Relaxed structures from a DFT study of these cases:
- the reaction O-H* + SiMe3(NEt2) → O-SiMe3* + HNEt2 (SiMe3(NEt2) = (diethylamino)trimethylsilane) on amorphous SiO2 with 4.1 OH per nm²
- (diethylamino)trimethylsilane adsorbed on amorphous SiO2 with 4.1 OH per nm²

They can include metastable forms and reference structures, such as a clean host or a free molecule. Learned potentials proposed many of the starting structures, and made any amorphous part.

A slab (C3H20O60Si30), relaxed in r2SCAN+rVV10 with the first 34 atoms held:
113
Lattice="12.0481 0 0 -0.1842 12.0409 0 0 0 32.5" pbc="T T F"
H 6.495 8.504 6
H 1.397 2.37 6.221
H 5.891 4.253 6.189
H 11.44 11.547 6.236
O 0.269 11.59 6.618
O 0.771 2.226 6.933
O 8.161 3.645 7.092
H 10.634 4.226 7.212
Si 6.606 3.958 7.436
Si 6.571 8.685 7.449
Si 0.771 0.764 7.654
O 7.192 10.182 7.744
H 2.94 4.14 7.884
Si 9.444 3.98 8.027
O 5.941 2.668 8.148
O 7.549 7.546 8.092
O 5.076 8.57 8.086
O 2.237 0.405 8.21
O 6.488 5.182 8.481
O 9.145 0.083 8.704
O 11.695 0.874 8.784
O 9.067 5.368 8.81
O 3.884 10.753 8.875
O 9.703 2.679 8.951
Si 7.654 6.183 8.968
Si 7.948 10.878 9
Si 3.326 0.06 9.346
Si 10.2 1.178 9.301
Si 4.285 9.267 9.312
O 8.806 9.659 9.647
O 2.968 8.441 9.835
O 6.863 11.426 10.101
O 5.329 9.28 10.562
O 2.308 11.819 10.685
Si 3.019 4.298 9.33
O 3.022 5.894 9.456
O 4.471 1.163 9.659
Si 5.362 2.513 9.665
O 4.388 3.748 9.989
O 1.812 3.596 10.155
O 7.312 6.428 10.529
Si 2.851 7.019 10.572
O 6.53 2.605 10.801
O 10.34 1.096 10.904
Si 9.197 9.47 11.216
O 1.408 6.779 11.271
O 11.733 3.277 11.535
O 10.672 10.011 11.514
O 4.136 7.029 11.577
Si 1.301 3.318 11.671
O 8.999 7.958 11.714
Si 7.103 11.484 11.702
O 9.036 3.18 11.756
Si 10.452 2.373 11.905
Si 4.964 8.399 11.913
Si 7.61 2.433 11.997
Si 7.657 7.075 11.962
Si 2.003 0.285 12.14
O 7.95 0.854 12.078
O 8.171 10.354 12.105
O 1.952 1.92 12.217
O 0.321 11.803 12.377
O 6.408 7.985 12.502
O 1.693 4.578 12.645
Si 1.171 6.128 12.747
O 5.85 11.292 12.704
Si 11.406 10.602 12.829
O 3.975 9.254 12.858
O 7.949 6.005 13.127
O 11.711 6.157 13.342
O 2.758 11.62 13.265
O 10.708 1.857 13.402
O 0.206 9.351 13.394
O 7.123 2.784 13.505
O 1.956 7.197 13.702
O 10.326 11.268 13.874
Si 3.359 10.273 13.957
Si 1.152 8.461 14.376
H 7.976 10.276 14.379
Si 5.954 11.239 14.351
Si 10.316 0.735 14.493
Si 8.296 6.309 14.7
O 9.702 7.126 14.743
Si 7.365 1.871 14.845
O 7.13 10.232 14.84
O 6.258 0.704 14.894
O 8.795 1.108 14.928
H 4.258 2.995 14.89
Si 11.214 6.567 14.866
O 2.277 9.499 14.886
O 4.565 10.689 14.938
H 4.857 4.655 15.014
H 6.971 8.066 15.213
O 7.116 7.135 15.427
O 0.144 7.756 15.427
O 8.606 4.937 15.493
C 4.471 3.808 15.59
H 7.95 4.256 15.739
O 11.311 0.783 15.764
O 11.308 5.298 15.86
H 3.522 4.12 16.033
H 10.44 4.881 15.981
O 7.115 2.84 16.112
H 11.385 1.603 16.256
Si 5.678 3.283 16.903
H 4.798 0.989 17.202
H 6.465 5.569 17.439
C 5.079 1.811 17.863
C 6.151 4.693 18.01
H 5.849 1.448 18.548
H 4.204 2.076 18.46
H 5.298 4.989 18.625
H 6.964 4.413 18.684
